Relaxed structures: Pm-3m KMgF3(100) on I-42d CuInSe2(110)

6 cells of KMgF3(100) on 2 of CuInSe2(110), with [010] along [1-10]; the film is strained by +3.6% and −2.0% in the plane and −0.2% along its normal. The learned potential PET-MAD placed the film on the substrate, for up to three pairs of terminations. DFT then relaxed up to 6 Å on each side of the interface, with the rest of the substrate held and the rest of the film rigid, and the same atoms of each slab alone.

The interface (22 Cu, 90 F, 22 In, 30 K, 30 Mg and 44 Se atoms), relaxed in r2SCAN+rVV10:
238
Lattice="4.7131 6.689 0 -9.4933 6.689 0 0 0 56" pbc="T T F"
Se -6.941 7.616 7.424
Se 0.162 7.616 7.424
Se -2.388 4.078 7.591
Se -4.778 10.767 7.591
In -9.012 6.515 8.295
In -1.908 6.515 8.295
Cu -6.826 9.763 8.312
Cu 0.277 9.763 8.312
Cu -6.184 6.815 9.533
Cu 0.919 6.815 9.533
Se -5.91 4.343 9.636
Se 1.193 4.343 9.636
In -1.187 3.265 9.738
In -3.577 9.954 9.738
Se -3.761 7.378 9.868
Se 3.342 7.378 9.868
Se -7.209 7.451 11.637
Se -0.106 7.451 11.637
Cu -2.399 6.683 11.744
Cu 4.705 6.683 11.744
In -4.744 3.377 11.76
In 2.359 3.377 11.76
Se -2.302 4.273 11.894
Se -4.692 10.962 11.894
Se -1.115 0.937 13.685
Se -3.506 7.626 13.685
Cu -1.195 3.345 13.808
In -5.942 6.689 13.808
In 1.161 6.689 13.808
Cu -3.585 10.034 13.808
Se 1.099 4.08 13.932
Se -1.291 10.769 13.932
Se -2.453 4.08 15.73
Se -4.843 10.769 15.73
In 0 0 15.854
Cu -4.747 3.344 15.854
Cu 2.357 3.344 15.854
In -2.39 6.689 15.854
Se -7.057 7.626 15.977
Se 0.046 7.626 15.977
Se -5.862 4.282 17.776
Se 1.241 4.282 17.776
In -1.195 3.345 17.9
Cu -5.942 6.689 17.9
Cu 1.161 6.689 17.9
In -3.585 10.034 17.9
Se -3.648 7.424 18.023
Se 3.455 7.424 18.023
Se -7.199 7.424 19.822
Se -0.096 7.424 19.822
Cu 0 0 19.945
In -4.747 3.344 19.945
In 2.357 3.344 19.945
Cu -2.39 6.689 19.945
Se -2.31 4.282 20.069
Se -4.701 10.971 20.069
Se -1.115 0.937 21.867
Se -3.506 7.626 21.867
Cu -1.195 3.345 21.991
In -5.942 6.689 21.991
In 1.161 6.689 21.991
Cu -3.585 10.034 21.991
Se 1.099 4.08 22.115
Se -1.291 10.769 22.115
Se -2.488 4.097 23.87
Se -4.822 10.749 23.914
In -2.424 6.689 24.037
In -4.767 13.36 24.019
Cu -4.778 3.377 24.078
Se -0.01 7.655 24.125
Cu -7.129 10.04 24.056
Se -7.048 7.62 24.17
In -1.181 3.344 25.991
Se 1.228 4.31 25.955
Se 3.258 7.457 26.032
In -3.483 10.029 26.048
Se -5.777 4.279 26.082
Cu 0.934 6.691 26.098
Cu -6.017 6.676 26.152
Se -3.698 7.43 26.216
Cu -9.274 6.636 27.374
Cu -1.999 6.55 27.554
In -6.965 9.805 27.893
Se -7.219 7.317 28.119
In 0.189 9.862 28.143
Se -4.746 11.084 28.075
Se -2.175 4.277 28.192
Se 0.076 7.325 28.195
F -5.416 4.01 29.975
F -6.486 9.546 30.566
F 0.262 2.286 30.656
F 2.606 5.618 30.668
Mg -1.328 3.398 30.823
Mg 1.011 6.754 30.8
F -3.351 7.241 30.781
Mg -7.688 7.786 30.809
F 2.176 8.441 30.807
Mg -5.268 11.22 30.827
F -0.175 5.088 30.852
Mg -4.477 5.642 30.871
Mg -2.254 8.807 30.908
F -3.643 10.085 30.879
F -4.133 12.851 30.937
F -2.945 4.501 31.011
F -6.079 6.673 30.973
F -0.577 7.95 31.028
K 1.417 3.956 32.693
K 3.753 7.302 32.721
F -1.279 3.341 32.801
F -4.585 5.509 32.807
K -1.703 6.124 32.797
F 1.071 6.707 32.789
F -7.673 7.935 32.779
K -4.96 8.403 32.797
F -2.156 9.038 32.815
K 0.671 9.481 32.816
F -5.37 11.13 32.783
K -2.595 11.764 32.825
F -3.34 7.278 34.733
F -4.138 12.853 34.739
F 0.236 2.257 34.801
Mg -1.329 3.375 34.774
F -2.917 4.496 34.761
F -0.158 5.05 34.772
Mg -4.517 5.594 34.777
F 2.6 5.61 34.782
F -6.098 6.725 34.757
Mg 1.022 6.718 34.767
F -0.575 7.828 34.752
Mg -7.679 7.852 34.766
F 2.188 8.399 34.779
Mg -2.154 8.955 34.783
F -6.493 9.508 34.786
F -3.744 10.067 34.776
F -0.976 10.618 34.805
Mg -5.33 11.179 34.77
F -1.345 3.378 36.748
K 1.415 3.936 36.748
F -4.51 5.608 36.748
K -1.749 6.165 36.748
F 1.011 6.723 36.748
K 3.772 7.28 36.748
F -7.674 7.838 36.748
K -4.914 8.395 36.748
F -2.153 8.952 36.748
K 0.607 9.51 36.748
F -5.317 11.182 36.748
K -2.557 11.739 36.748
F 0.237 2.263 38.719
Mg -1.345 3.378 38.719
F -2.927 4.493 38.719
F -0.167 5.051 38.719
Mg -4.51 5.608 38.719
F 2.594 5.608 38.719
F -6.092 6.723 38.719
Mg 1.011 6.723 38.719
F -3.331 7.28 38.719
Mg -7.674 7.838 38.719
F -0.571 7.838 38.719
F 2.19 8.395 38.719
Mg -2.153 8.952 38.719
F -6.496 9.51 38.719
F -3.735 10.067 38.719
F -0.975 10.625 38.719
Mg -5.317 11.182 38.719
F -4.139 12.854 38.719
F -1.345 3.378 40.69
K 1.415 3.936 40.69
F -4.51 5.608 40.69
K -1.749 6.165 40.69
F 1.011 6.723 40.69
K 3.772 7.28 40.69
F -7.674 7.838 40.69
K -4.914 8.395 40.69
F -2.153 8.952 40.69
K 0.607 9.51 40.69
F -5.317 11.182 40.69
K -2.557 11.739 40.69
F 0.237 2.263 42.661
Mg -1.345 3.378 42.661
F -2.927 4.493 42.661
F -0.167 5.051 42.661
Mg -4.51 5.608 42.661
F 2.594 5.608 42.661
F -6.092 6.723 42.661
Mg 1.011 6.723 42.661
F -3.331 7.28 42.661
Mg -7.674 7.838 42.661
F -0.571 7.838 42.661
F 2.19 8.395 42.661
Mg -2.153 8.952 42.661
F -6.496 9.51 42.661
F -3.735 10.067 42.661
F -0.975 10.625 42.661
Mg -5.317 11.182 42.661
F -4.139 12.854 42.661
F -1.347 3.38 44.64
K 1.412 3.935 44.627
F -4.511 5.609 44.64
K -1.753 6.164 44.627
F 1.01 6.724 44.64
K 3.768 7.279 44.627
F -7.676 7.839 44.64
K -4.917 8.394 44.627
F -2.155 8.954 44.64
K 0.604 9.509 44.627
F -5.319 11.184 44.64
K -2.56 11.739 44.627
F 0.235 2.266 46.609
Mg -1.347 3.381 46.627
F -2.929 4.495 46.609
F -0.168 5.052 46.61
Mg -4.511 5.611 46.627
F 2.592 5.61 46.609
F -6.094 6.725 46.609
Mg 1.01 6.726 46.627
F -3.332 7.282 46.61
Mg -7.676 7.84 46.627
F -0.573 7.84 46.609
F 2.189 8.397 46.61
Mg -2.155 8.955 46.627
F -6.496 9.512 46.61
F -3.737 10.07 46.609
F -0.975 10.627 46.61
Mg -5.319 11.185 46.627
F -4.14 12.856 46.61
K 1.415 3.94 48.514
K -1.749 6.17 48.514
K 3.772 7.285 48.514
K -4.914 8.4 48.514
K 0.607 9.514 48.514
K -2.557 11.744 48.514
F -1.348 3.382 48.598
F -4.512 5.612 48.598
F 1.009 6.727 48.598
F -7.677 7.842 48.598
F -2.156 8.957 48.598
F -5.32 11.186 48.598

The strained slab of Pm-3m KMgF3(100) alone (90 F, 30 K and 30 Mg atoms), relaxed in r2SCAN+rVV10:
150
Lattice="4.7131 6.689 0 -9.4933 6.689 0 0 0 32" pbc="T T F"
F 0.23 2.274 7.046
F -2.934 4.503 7.046
F 2.585 5.616 7.044
F -6.102 6.731 7.044
F -0.58 7.846 7.043
F -3.743 10.076 7.048
Mg -1.352 3.389 7.227
F -0.178 5.061 7.177
Mg -4.517 5.619 7.226
Mg 1.003 6.733 7.227
F -3.341 7.29 7.177
Mg -7.681 7.848 7.228
F 2.18 8.405 7.177
Mg -2.16 8.962 7.227
F -6.505 9.521 7.178
F -0.983 10.635 7.178
Mg -5.325 11.192 7.228
F -4.15 12.865 7.18
K 1.41 3.948 9.105
K -1.759 6.172 9.106
K 3.763 7.298 9.103
K -4.92 8.408 9.107
K 0.601 9.519 9.102
K -2.567 11.747 9.106
F -1.353 3.385 9.16
F -4.518 5.617 9.159
F 1.002 6.734 9.161
F -7.681 7.846 9.16
F -2.161 8.96 9.159
F -5.327 11.191 9.16
F 0.23 2.269 11.125
Mg -1.35 3.386 11.136
F -2.933 4.5 11.124
F -0.173 5.058 11.129
Mg -4.515 5.616 11.136
F 2.587 5.615 11.124
F -6.098 6.73 11.126
Mg 1.006 6.731 11.136
F -3.337 7.288 11.13
Mg -7.679 7.845 11.136
F -0.576 7.844 11.126
F 2.183 8.403 11.13
Mg -2.158 8.96 11.136
F -6.503 9.518 11.13
F -3.742 10.073 11.123
F -0.982 10.633 11.129
Mg -5.323 11.191 11.136
F -4.145 12.861 11.13
F -1.351 3.385 13.108
K 1.409 3.943 13.108
F -4.516 5.615 13.108
K -1.755 6.173 13.108
F 1.005 6.73 13.108
K 3.766 7.287 13.108
F -7.68 7.845 13.108
K -4.92 8.402 13.108
F -2.159 8.96 13.108
K 0.601 9.517 13.108
F -5.323 11.189 13.108
K -2.563 11.747 13.108
F 0.231 2.271 15.079
Mg -1.351 3.385 15.079
F -2.933 4.5 15.079
F -0.173 5.058 15.079
Mg -4.516 5.615 15.079
F 2.588 5.615 15.079
F -6.098 6.73 15.079
Mg 1.005 6.73 15.079
F -3.337 7.287 15.079
Mg -7.68 7.845 15.079
F -0.577 7.845 15.079
F 2.184 8.402 15.079
Mg -2.159 8.96 15.079
F -6.502 9.517 15.079
F -3.741 10.074 15.079
F -0.981 10.632 15.079
Mg -5.323 11.189 15.079
F -4.145 12.862 15.079
F -1.351 3.385 17.05
K 1.409 3.943 17.05
F -4.516 5.615 17.05
K -1.755 6.173 17.05
F 1.005 6.73 17.05
K 3.766 7.287 17.05
F -7.68 7.845 17.05
K -4.92 8.402 17.05
F -2.159 8.96 17.05
K 0.601 9.517 17.05
F -5.323 11.189 17.05
K -2.563 11.747 17.05
F 0.231 2.271 19.021
Mg -1.351 3.385 19.021
F -2.933 4.5 19.021
F -0.173 5.058 19.021
Mg -4.516 5.615 19.021
F 2.588 5.615 19.021
F -6.098 6.73 19.021
Mg 1.005 6.73 19.021
F -3.337 7.287 19.021
Mg -7.68 7.845 19.021
F -0.577 7.845 19.021
F 2.184 8.402 19.021
Mg -2.159 8.96 19.021
F -6.502 9.517 19.021
F -3.741 10.074 19.021
F -0.981 10.632 19.021
Mg -5.323 11.189 19.021
F -4.145 12.862 19.021
F -1.353 3.387 21
K 1.406 3.942 20.987
F -4.517 5.617 21
K -1.759 6.172 20.987
F 1.004 6.731 21
K 3.762 7.287 20.987
F -7.682 7.846 21
K -4.923 8.401 20.987
F -2.161 8.961 21
K 0.598 9.516 20.987
F -5.325 11.191 21
K -2.566 11.746 20.987
F 0.229 2.273 22.969
Mg -1.353 3.388 22.987
F -2.935 4.503 22.969
F -0.174 5.06 22.97
Mg -4.517 5.618 22.987
F 2.586 5.618 22.969
F -6.1 6.732 22.969
Mg 1.003 6.733 22.987
F -3.338 7.289 22.97
Mg -7.682 7.848 22.987
F -0.579 7.847 22.969
F 2.183 8.404 22.97
Mg -2.161 8.963 22.987
F -6.502 9.519 22.97
F -3.743 10.077 22.969
F -0.981 10.634 22.97
Mg -5.325 11.192 22.987
F -4.146 12.864 22.97
K 1.409 3.948 24.874
K -1.755 6.177 24.874
K 3.766 7.292 24.874
K -4.92 8.407 24.874
K 0.601 9.522 24.874
K -2.563 11.751 24.874
F -1.354 3.39 24.957
F -4.518 5.619 24.957
F 1.003 6.734 24.957
F -7.683 7.849 24.957
F -2.162 8.964 24.957
F -5.326 11.194 24.957

The interface (22 Cu, 90 F, 22 In, 30 K, 30 Mg and 44 Se atoms), relaxed in r2SCAN+rVV10:
238
Lattice="4.7131 6.689 0 -9.4933 6.689 0 0 0 56" pbc="T T F"
Se -6.941 7.616 7.137
Se 0.162 7.616 7.137
Se -2.388 4.078 7.304
Se -4.778 10.767 7.304
In -9.012 6.515 8.009
In -1.908 6.515 8.009
Cu -6.826 9.763 8.026
Cu 0.277 9.763 8.026
Cu -6.184 6.815 9.246
Cu 0.919 6.815 9.246
Se -5.91 4.343 9.35
Se 1.193 4.343 9.35
In -1.187 3.265 9.451
In -3.577 9.954 9.451
Se -3.761 7.378 9.582
Se 3.342 7.378 9.582
Se -7.209 7.451 11.35
Se -0.106 7.451 11.35
In -4.744 3.377 11.473
In 2.359 3.377 11.473
Cu -2.399 6.683 11.457
Cu 4.705 6.683 11.457
Se -2.302 4.273 11.608
Se -4.692 10.962 11.608
Se -1.115 0.937 13.398
Se -3.506 7.626 13.398
Cu -1.195 3.345 13.522
In -5.942 6.689 13.522
In 1.161 6.689 13.522
Cu -3.585 10.034 13.522
Se 1.099 4.08 13.645
Se -1.291 10.769 13.645
Se -2.453 4.08 15.444
Se -4.843 10.769 15.444
In 0 0 15.568
Cu -4.747 3.344 15.568
Cu 2.357 3.344 15.568
In -2.39 6.689 15.568
Se -7.057 7.626 15.691
Se 0.046 7.626 15.691
Se -5.862 4.282 17.49
Se 1.241 4.282 17.49
In -1.195 3.345 17.613
Cu -5.942 6.689 17.613
Cu 1.161 6.689 17.613
In -3.585 10.034 17.613
Se -3.648 7.424 17.737
Se 3.455 7.424 17.737
Se -7.199 7.424 19.535
Se -0.096 7.424 19.535
Cu 0 0 19.659
In -4.747 3.344 19.659
In 2.357 3.344 19.659
Cu -2.39 6.689 19.659
Se -2.31 4.282 19.782
Se -4.701 10.971 19.782
Se -1.115 0.937 21.581
Se -3.506 7.626 21.581
Cu -1.195 3.345 21.704
In -5.942 6.689 21.704
In 1.161 6.689 21.704
Cu -3.585 10.034 21.704
Se 1.099 4.08 21.828
Se -1.291 10.769 21.828
Se -2.465 4.06 23.611
Se -4.836 10.766 23.618
In -2.409 6.665 23.748
In 4.694 6.681 23.741
Cu -4.77 3.37 23.788
Cu 2.359 3.352 23.77
Se -7.08 7.626 23.874
Se 0.014 7.64 23.86
Se 1.202 4.332 25.643
Se -5.794 4.374 25.737
In -3.46 10.077 25.737
In -1.204 3.311 25.776
Cu 1.03 6.761 25.849
Se 3.38 7.392 25.884
Se -3.748 7.481 25.855
Cu -6.122 6.814 25.954
Cu -2.069 6.604 27.205
In -6.815 9.564 27.162
Cu -4.465 13.103 27.231
In 0.106 9.889 27.781
Se -2.272 4.34 27.881
Se 0 7.364 27.885
Se -4.694 10.849 27.915
Se -7.179 7.244 28.053
F -5.218 3.71 29.719
K -5.227 6.209 30.812
K -2.929 9.453 30.8
F -2.422 6.622 30.939
K -1.845 3.862 31.003
F 0.793 4.369 30.999
K 0.384 7.014 30.998
F 3.144 7.728 30.976
K -8.355 8.289 31.004
F -5.595 8.907 30.973
K -5.963 11.677 30.99
F -3.288 12.237 30.965
F -1.197 8.358 32.836
F 1.478 8.895 32.775
F -1.6 11.069 32.788
Mg 0.769 4.391 32.944
F -3.623 4.908 32.852
Mg -2.42 6.639 32.863
F -6.738 7.179 32.942
F -3.988 7.748 32.947
Mg 3.102 7.752 32.909
Mg -5.571 8.867 32.911
Mg -3.211 12.203 32.892
F -0.44 2.738 32.979
F -0.831 5.52 32.959
F 1.924 6.083 32.976
F -7.152 9.972 33.015
Mg -0.066 9.986 33.038
F -4.379 10.53 32.956
F -4.802 13.326 33.025
K -1.98 3.862 34.921
F 0.741 4.413 34.925
K -5.171 6.113 34.898
F -2.409 6.634 34.882
K 0.342 7.16 34.919
F 3.047 7.79 34.902
K -8.328 8.294 34.904
F -5.559 8.85 34.916
K -2.849 9.409 34.899
F -0.054 9.972 34.935
K -5.967 11.649 34.904
F -3.163 12.173 34.899
F -0.424 2.731 36.888
Mg 0.754 4.403 36.888
F -3.588 4.96 36.888
F -0.828 5.518 36.888
F 1.933 6.075 36.888
Mg -2.41 6.633 36.888
F -6.753 7.19 36.888
F -3.993 7.748 36.888
Mg 3.111 7.748 36.888
F -1.232 8.305 36.888
Mg -5.575 8.862 36.888
F 1.528 8.862 36.888
F -7.157 9.977 36.888
Mg -0.054 9.977 36.888
F -4.396 10.535 36.888
F -1.636 11.092 36.888
Mg -3.218 12.207 36.888
F -4.8 13.322 36.888
K -2.006 3.846 38.859
F 0.754 4.403 38.859
K -5.171 6.075 38.859
F -2.41 6.633 38.859
K 0.35 7.19 38.859
F 3.111 7.748 38.859
K -8.335 8.305 38.859
F -5.575 8.862 38.859
K -2.814 9.42 38.859
F -0.054 9.977 38.859
K -5.979 11.649 38.859
F -3.218 12.207 38.859
F -0.424 2.731 40.83
Mg 0.754 4.403 40.83
F -3.588 4.96 40.83
F -0.828 5.518 40.83
F 1.933 6.075 40.83
Mg -2.41 6.633 40.83
F -6.753 7.19 40.83
F -3.993 7.748 40.83
Mg 3.111 7.748 40.83
F -1.232 8.305 40.83
Mg -5.575 8.862 40.83
F 1.528 8.862 40.83
F -7.157 9.977 40.83
Mg -0.054 9.977 40.83
F -4.396 10.535 40.83
F -1.636 11.092 40.83
Mg -3.218 12.207 40.83
F -4.8 13.322 40.83
K -2.006 3.846 42.801
F 0.754 4.403 42.801
K -5.171 6.075 42.801
F -2.41 6.633 42.801
K 0.35 7.19 42.801
F 3.111 7.748 42.801
K -8.335 8.305 42.801
F -5.575 8.862 42.801
K -2.814 9.42 42.801
F -0.054 9.977 42.801
K -5.979 11.649 42.801
F -3.218 12.207 42.801
F -0.425 2.732 44.778
Mg 0.755 4.404 44.773
F -3.589 4.961 44.778
F -0.83 5.518 44.784
F 1.932 6.076 44.778
Mg -2.409 6.634 44.773
F -6.754 7.191 44.778
F -3.994 7.747 44.784
Mg 3.111 7.748 44.773
F -1.233 8.306 44.778
Mg -5.574 8.863 44.773
F 1.527 8.862 44.784
F -7.159 9.977 44.784
Mg -0.053 9.978 44.773
F -4.397 10.535 44.778
F -1.637 11.092 44.784
Mg -3.217 12.208 44.773
F -4.802 13.322 44.784
F 0.753 4.406 46.748
F -2.411 6.635 46.748
F 3.11 7.75 46.748
F -5.575 8.865 46.748
F -0.055 9.98 46.748
F -3.219 12.21 46.748
K -2.009 3.847 46.795
K -5.173 6.076 46.795
K 0.347 7.191 46.795
K -8.338 8.306 46.795
K -2.817 9.421 46.795
K -5.981 11.65 46.795
F -0.427 2.735 48.718
Mg 0.753 4.407 48.681
F -3.591 4.965 48.718
F 1.929 6.079 48.718
Mg -2.411 6.636 48.681
F -6.756 7.194 48.718
Mg 3.11 7.751 48.681
F -1.235 8.309 48.718
Mg -5.575 8.866 48.681
Mg -0.054 9.981 48.681
F -4.399 10.539 48.718
Mg -3.219 12.21 48.681
F -0.831 5.518 48.869
F -3.995 7.748 48.869
F 1.526 8.863 48.869
F -7.159 9.978 48.869
F -1.638 11.092 48.869
F -4.803 13.322 48.869

The strained slab of Pm-3m KMgF3(100) alone (90 F, 30 K and 30 Mg atoms), relaxed in r2SCAN+rVV10:
150
Lattice="4.7131 6.689 0 -9.4933 6.689 0 0 0 32" pbc="T T F"
F 0.756 4.399 7.043
F -2.408 6.629 7.043
F 3.113 7.744 7.043
F -5.573 8.859 7.043
F -0.052 9.974 7.043
F -3.216 12.203 7.043
K -2.004 3.842 7.125
K -5.168 6.072 7.125
K 0.353 7.187 7.125
K -8.332 8.302 7.125
K -2.811 9.417 7.125
K -5.976 11.646 7.125
F -0.422 2.727 9.029
Mg 0.757 4.399 9.008
F -3.586 4.956 9.029
F -0.826 5.513 9.036
F 1.935 6.071 9.029
Mg -2.408 6.629 9.008
F -6.751 7.186 9.029
F -3.99 7.743 9.036
Mg 3.113 7.744 9.008
F -1.23 8.301 9.029
Mg -5.572 8.859 9.008
F 1.531 8.858 9.036
F -7.155 9.973 9.036
Mg -0.051 9.973 9.008
F -4.394 10.53 9.029
F -1.634 11.088 9.036
Mg -3.216 12.203 9.008
F -4.798 13.317 9.036
K -2.003 3.841 11.011
F 0.757 4.399 10.999
K -5.168 6.071 11.011
F -2.408 6.628 10.999
K 0.353 7.186 11.011
F 3.113 7.743 10.999
K -8.332 8.301 11.011
F -5.572 8.858 10.999
K -2.811 9.416 11.011
F -0.051 9.973 10.999
K -5.976 11.645 11.011
F -3.215 12.202 10.999
F -0.421 2.726 12.978
Mg 0.758 4.398 12.978
F -3.585 4.955 12.978
F -0.825 5.513 12.978
F 1.936 6.07 12.978
Mg -2.407 6.628 12.978
F -6.75 7.185 12.978
F -3.989 7.742 12.978
Mg 3.114 7.742 12.978
F -1.229 8.3 12.978
Mg -5.571 8.857 12.978
F 1.532 8.857 12.978
F -7.154 9.972 12.978
Mg -0.05 9.972 12.978
F -4.393 10.53 12.978
F -1.633 11.087 12.978
Mg -3.215 12.202 12.978
F -4.797 13.317 12.978
K -2.003 3.84 14.95
F 0.758 4.398 14.95
K -5.168 6.07 14.95
F -2.407 6.628 14.95
K 0.353 7.185 14.95
F 3.114 7.742 14.95
K -8.332 8.3 14.95
F -5.571 8.857 14.95
K -2.811 9.415 14.95
F -0.05 9.972 14.95
K -5.975 11.644 14.95
F -3.215 12.202 14.95
F -0.421 2.726 16.921
Mg 0.758 4.398 16.921
F -3.585 4.955 16.921
F -0.825 5.513 16.921
F 1.936 6.07 16.921
Mg -2.407 6.628 16.921
F -6.75 7.185 16.921
F -3.989 7.742 16.921
Mg 3.114 7.742 16.921
F -1.229 8.3 16.921
Mg -5.571 8.857 16.921
F 1.532 8.857 16.921
F -7.154 9.972 16.921
Mg -0.05 9.972 16.921
F -4.393 10.53 16.921
F -1.633 11.087 16.921
Mg -3.215 12.202 16.921
F -4.797 13.317 16.921
K -2.003 3.84 18.892
F 0.758 4.398 18.892
K -5.168 6.07 18.892
F -2.407 6.628 18.892
K 0.353 7.185 18.892
F 3.114 7.742 18.892
K -8.332 8.3 18.892
F -5.571 8.857 18.892
K -2.811 9.415 18.892
F -0.05 9.972 18.892
K -5.975 11.644 18.892
F -3.215 12.202 18.892
F -0.421 2.726 20.868
Mg 0.758 4.399 20.864
F -3.586 4.956 20.868
F -0.826 5.513 20.875
F 1.935 6.071 20.868
Mg -2.406 6.628 20.864
F -6.75 7.186 20.868
F -3.991 7.742 20.875
Mg 3.115 7.743 20.864
F -1.229 8.3 20.868
Mg -5.571 8.858 20.864
F 1.53 8.857 20.875
F -7.155 9.972 20.875
Mg -0.05 9.973 20.864
F -4.394 10.53 20.868
F -1.634 11.087 20.875
Mg -3.214 12.203 20.864
F -4.799 13.316 20.875
F 0.757 4.401 22.838
F -2.408 6.63 22.838
F 3.113 7.745 22.838
F -5.572 8.86 22.838
F -0.051 9.975 22.838
F -3.216 12.204 22.838
K -2.006 3.841 22.885
K -5.17 6.071 22.885
K 0.351 7.186 22.885
K -8.335 8.301 22.885
K -2.814 9.416 22.885
K -5.978 11.645 22.885
F -0.424 2.73 24.809
Mg 0.757 4.401 24.771
F -3.588 4.959 24.809
F 1.933 6.074 24.809
Mg -2.408 6.631 24.771
F -6.753 7.189 24.809
Mg 3.113 7.746 24.771
F -1.232 8.304 24.809
Mg -5.572 8.861 24.771
Mg -0.051 9.976 24.771
F -4.396 10.534 24.809
Mg -3.216 12.205 24.771
F -0.827 5.513 24.959
F -3.992 7.743 24.959
F 1.529 8.858 24.959
F -7.156 9.972 24.959
F -1.635 11.087 24.959
F -4.8 13.317 24.959
